Relaxed structures: P4/mbm Nb3B2(100) on Fm-3m Ag(100)

2 cells of Nb3B2(100) on 5 of Ag(100), with [001] along [01-3]; the film is strained by +4.2% and −1.9% in the plane and +0.0% along its normal. The learned potential PET-MAD placed the film on the substrate, for up to three pairs of terminations. DFT then relaxed up to 6 Å on each side of the interface, with the rest of the substrate held and the rest of the film rigid, and the same atoms of each slab alone.

The interface (30 Ag, 16 B and 24 Nb atoms), relaxed in r2SCAN+rVV10:
70
Lattice="2.8869 5.7737 0 -5.7737 2.8869 0 0 0 38.4" pbc="T T F"
Ag -1.446 1.445 7.587
Ag -4.333 4.332 7.587
Ag -1.446 4.332 7.587
Ag 1.441 4.332 7.587
Ag -1.446 7.219 7.587
Ag -2.889 2.887 9.595
Ag -0.002 2.887 9.595
Ag -2.889 5.774 9.595
Ag -0.002 5.774 9.595
Ag 2.885 5.774 9.595
Ag -1.443 1.445 11.641
Ag -4.33 4.332 11.641
Ag -1.443 4.332 11.641
Ag 1.444 4.332 11.641
Ag -1.443 7.219 11.641
Ag -2.89 2.862 13.649
Ag -0.002 2.901 13.674
Ag -2.86 5.783 13.651
Ag 0.012 5.776 13.73
Ag 2.872 5.776 13.679
Ag -4.328 4.316 15.628
Ag -1.51 4.316 15.685
Ag 1.551 4.274 15.701
Ag -1.444 1.494 15.755
Ag -1.447 7.272 15.802
Ag 0.009 5.633 17.485
Ag 0.213 2.781 17.674
Ag -3.028 3.193 17.797
Ag -0.097 0.071 17.938
Ag -2.771 5.987 18.186
Nb -2.277 1.284 19.733
Nb -0.922 4.183 19.737
B -3.016 3.417 20.193
B -1.562 6.345 20.205
Nb 0.408 1.737 20.5
Nb 1.804 4.614 20.493
B -1.857 2.853 21.417
B -0.413 5.745 21.413
Nb -4.314 2.28 21.78
Nb -2.875 5.171 21.782
Nb -1.375 0.811 22.621
Nb 0.067 3.701 22.622
B -4.844 4.352 23.039
B -3.399 7.239 23.043
Nb -2.541 3.199 23.746
Nb -1.1 6.088 23.747
B -0.264 2.059 24.378
B 1.181 4.946 24.378
Nb -5.136 2.694 24.837
Nb -3.693 5.581 24.837
Nb -2.248 1.247 25.714
Nb -0.805 4.134 25.714
B -3.153 3.504 26.162
B -1.709 6.391 26.162
Nb 0.338 1.761 26.809
Nb 1.782 4.648 26.809
B -1.958 2.908 27.484
B -0.515 5.795 27.484
Nb -4.284 2.267 27.922
Nb -2.841 5.154 27.922
Nb -1.409 0.83 28.777
Nb 0.034 3.717 28.777
B -4.747 4.302 29.156
B -3.304 7.189 29.156
Nb -2.561 3.206 30.016
Nb -1.118 6.093 30.016
B -0.129 1.995 30.351
B 1.315 4.881 30.351
Nb -5.268 2.759 30.84
Nb -3.825 5.646 30.84

The strained slab of P4/mbm Nb3B2(100) alone (16 B and 24 Nb atoms), relaxed in r2SCAN+rVV10:
40
Lattice="2.8869 5.7737 0 -5.7737 2.8869 0 0 0 25.6" pbc="T T F"
Nb -2.309 1.275 7.247
Nb -0.866 4.162 7.247
B -2.948 3.399 7.714
B -1.504 6.286 7.714
Nb 0.428 1.711 8.061
Nb 1.872 4.598 8.061
B -1.791 2.821 8.925
B -0.347 5.707 8.925
Nb -4.285 2.263 9.296
Nb -2.841 5.15 9.296
Nb -1.348 0.795 10.15
Nb 0.095 3.682 10.15
B -4.818 4.334 10.571
B -3.374 7.221 10.571
Nb -2.517 3.184 11.261
Nb -1.074 6.071 11.261
B -0.234 2.042 11.91
B 1.21 4.929 11.91
Nb -5.106 2.674 12.362
Nb -3.662 5.561 12.362
Nb -2.217 1.228 13.239
Nb -0.774 4.115 13.239
B -3.122 3.485 13.687
B -1.678 6.372 13.687
Nb 0.369 1.742 14.334
Nb 1.813 4.628 14.334
B -1.927 2.889 15.01
B -0.484 5.776 15.01
Nb -4.253 2.247 15.447
Nb -2.81 5.134 15.447
Nb -1.379 0.81 16.302
Nb 0.065 3.697 16.302
B -4.716 4.282 16.681
B -3.273 7.169 16.681
Nb -2.53 3.187 17.541
Nb -1.087 6.073 17.541
B -0.098 1.975 17.876
B 1.345 4.862 17.876
Nb -5.238 2.74 18.366
Nb -3.794 5.627 18.366

The interface (30 Ag, 16 B and 24 Nb atoms), relaxed in r2SCAN+rVV10:
70
Lattice="2.8869 5.7737 0 -5.7737 2.8869 0 0 0 38.4" pbc="T T F"
Ag -1.446 1.445 7.556
Ag -4.333 4.332 7.556
Ag -1.446 4.332 7.556
Ag 1.441 4.332 7.556
Ag -1.446 7.219 7.556
Ag -2.889 2.887 9.564
Ag -0.002 2.887 9.564
Ag -2.889 5.774 9.564
Ag -0.002 5.774 9.564
Ag 2.885 5.774 9.564
Ag -1.443 1.445 11.61
Ag -4.33 4.332 11.61
Ag -1.443 4.332 11.61
Ag 1.444 4.332 11.61
Ag -1.443 7.219 11.61
Ag -5.731 2.879 13.611
Ag -0.006 2.895 13.616
Ag -2.889 5.75 13.618
Ag -0.017 5.815 13.649
Ag -2.895 2.903 13.722
Ag -1.298 1.404 15.576
Ag 1.413 4.304 15.565
Ag -1.437 4.435 15.728
Ag -1.597 7.196 15.733
Ag -4.281 4.401 15.82
Ag -2.834 2.625 17.425
Ag -0.16 3.062 17.768
Ag 0.72 5.702 17.776
Ag -3.175 6.204 18.009
Ag -5.216 3.36 18.355
B -1.545 1.694 19.402
B -0.149 4.59 19.551
Nb -2.425 3.991 19.795
Nb -1.008 6.838 19.8
Nb 0.506 2.487 20.561
Nb 1.909 5.329 20.561
B -4.377 3.112 21.076
B -2.944 6.002 21.09
Nb -2.15 2.003 21.673
Nb -0.718 4.894 21.741
B 0.132 0.849 22.292
B 1.584 3.733 22.328
Nb -3.308 4.377 22.837
Nb -1.864 7.27 22.833
Nb -0.39 2.917 23.656
Nb 1.055 5.809 23.658
B -2.749 2.295 24.122
B -1.31 5.185 24.139
Nb -5.045 3.442 24.786
Nb -3.601 6.329 24.786
B -1.564 1.706 25.445
B -0.12 4.593 25.445
Nb -2.463 3.954 25.877
Nb -1.019 6.841 25.877
Nb 0.423 2.512 26.765
Nb 1.867 5.399 26.765
B -4.466 3.151 27.181
B -3.022 6.038 27.181
Nb -2.145 1.992 27.886
Nb -0.701 4.879 27.886
B 0.084 0.876 28.575
B 1.527 3.763 28.575
Nb -3.357 4.402 28.951
Nb -1.914 7.289 28.951
Nb -0.453 2.949 29.82
Nb 0.99 5.835 29.82
B -2.89 2.366 30.088
B -1.447 5.253 30.088
Nb -4.914 3.369 30.892
Nb -3.471 6.256 30.892

The strained slab of P4/mbm Nb3B2(100) alone (16 B and 24 Nb atoms), relaxed in r2SCAN+rVV10:
40
Lattice="2.8869 5.7737 0 -5.7737 2.8869 0 0 0 25.6" pbc="T T F"
B -1.528 1.691 7.125
B -0.085 4.578 7.125
Nb -2.289 3.876 7.34
Nb -0.846 6.763 7.34
Nb 0.488 2.487 8.072
Nb 1.932 5.374 8.072
B -4.35 3.102 8.59
B -2.907 5.989 8.59
Nb -2.145 2 9.306
Nb -0.701 4.886 9.306
B 0.161 0.847 9.842
B 1.605 3.733 9.843
Nb -3.303 4.383 10.377
Nb -1.86 7.27 10.377
Nb -0.359 2.912 11.22
Nb 1.084 5.798 11.22
B -2.741 2.297 11.697
B -1.298 5.184 11.697
Nb -5.026 3.44 12.347
Nb -3.583 6.326 12.347
B -1.545 1.703 13.006
B -0.102 4.59 13.006
Nb -2.444 3.951 13.438
Nb -1.001 6.838 13.438
Nb 0.442 2.509 14.326
Nb 1.885 5.396 14.326
B -4.447 3.149 14.742
B -3.004 6.036 14.742
Nb -2.126 1.99 15.447
Nb -0.683 4.876 15.447
B 0.102 0.874 16.136
B 1.546 3.761 16.136
Nb -3.339 4.399 16.512
Nb -1.895 7.286 16.512
Nb -0.434 2.946 17.381
Nb 1.009 5.833 17.381
B -2.872 2.363 17.649
B -1.428 5.25 17.649
Nb -4.895 3.366 18.453
Nb -3.452 6.253 18.453

The interface (30 Ag, 16 B and 24 Nb atoms), relaxed in r2SCAN+rVV10:
70
Lattice="2.8869 5.7737 0 -5.7737 2.8869 0 0 0 38.4" pbc="T T F"
Ag -1.446 1.445 7.498
Ag -4.333 4.332 7.498
Ag -1.446 4.332 7.498
Ag 1.441 4.332 7.498
Ag -1.446 7.219 7.498
Ag -2.889 2.887 9.506
Ag -0.002 2.887 9.506
Ag -2.889 5.774 9.506
Ag -0.002 5.774 9.506
Ag 2.885 5.774 9.506
Ag -1.443 1.445 11.552
Ag -4.33 4.332 11.552
Ag -1.443 4.332 11.552
Ag 1.444 4.332 11.552
Ag -1.443 7.219 11.552
Ag -2.886 2.921 13.563
Ag 0 2.855 13.592
Ag -2.928 5.78 13.638
Ag -0.041 5.785 13.552
Ag -2.867 8.65 13.582
Ag -1.361 1.367 15.589
Ag -1.538 4.282 15.6
Ag 1.279 4.37 15.557
Ag -1.34 7.326 15.57
Ag -4.4 4.301 15.975
Ag -2.928 6.193 17.388
Ag -2.52 2.657 17.64
Ag -0.241 5.603 17.639
Ag -0.517 0.286 18.182
Ag 0.276 2.966 18.322
Nb -2.571 4.614 19.582
Nb -1.379 7.384 19.564
B 1.048 2.673 20.442
B 2.492 5.596 20.441
Nb -1.465 2.126 20.661
Nb 0.026 5.003 20.697
Nb -4.256 3.542 21.609
Nb -2.822 6.421 21.619
B -1.93 4.176 21.96
B -0.504 7.069 21.951
Nb 0.283 3.054 22.655
Nb 1.735 5.958 22.652
B -3.164 4.782 23.355
B -1.717 7.682 23.351
Nb -2.265 2.535 23.78
Nb -0.817 5.423 23.785
Nb -5.146 3.977 24.635
Nb -3.703 6.866 24.639
B -0.271 3.34 25.099
B 1.172 6.227 25.099
Nb -2.563 4.492 25.759
Nb -1.12 7.379 25.759
B 0.925 2.748 26.387
B 2.368 5.635 26.387
Nb -1.446 2.127 26.87
Nb -0.003 5.014 26.87
Nb -4.293 3.551 27.716
Nb -2.85 6.438 27.716
B -1.971 4.194 28.229
B -0.527 7.081 28.229
Nb 0.318 3.05 28.782
Nb 1.761 5.936 28.782
B -3.207 4.813 29.478
B -1.764 7.699 29.478
Nb -2.294 2.553 30.012
Nb -0.851 5.44 30.012
Nb 0.498 1.152 30.743
Nb 1.941 4.039 30.743
B -0.253 3.334 30.955
B 1.191 6.221 30.955

The strained slab of P4/mbm Nb3B2(100) alone (16 B and 24 Nb atoms), relaxed in r2SCAN+rVV10:
40
Lattice="2.8869 5.7737 0 -5.7737 2.8869 0 0 0 25.6" pbc="T T F"
Nb -2.872 4.594 7.104
Nb -1.079 7.357 7.147
B 0.958 2.711 7.947
B 2.357 5.614 7.969
Nb -1.466 2.114 8.21
Nb -0.022 5.009 8.206
Nb -4.326 3.528 9.047
Nb -2.867 6.442 9.04
B -2.003 4.189 9.45
B -0.534 7.064 9.47
Nb 0.241 3.069 10.163
Nb 1.683 5.953 10.184
B -3.223 4.8 10.835
B -1.775 7.681 10.841
Nb -2.328 2.548 11.285
Nb -0.886 5.434 11.284
Nb -5.197 3.985 12.135
Nb -3.755 6.867 12.133
B -0.328 3.347 12.599
B 1.116 6.234 12.599
Nb -2.619 4.499 13.259
Nb -1.176 7.386 13.259
B 0.869 2.755 13.887
B 2.312 5.642 13.887
Nb -1.502 2.134 14.37
Nb -0.059 5.021 14.37
Nb -4.349 3.558 15.216
Nb -2.906 6.445 15.216
B -2.027 4.201 15.729
B -0.584 7.088 15.729
Nb 0.262 3.056 16.282
Nb 1.705 5.943 16.282
B -3.264 4.819 16.978
B -1.82 7.706 16.978
Nb -2.35 2.56 17.512
Nb -0.907 5.447 17.512
Nb 0.441 1.159 18.243
Nb 1.885 4.046 18.243
B -0.309 3.341 18.455
B 1.134 6.228 18.455
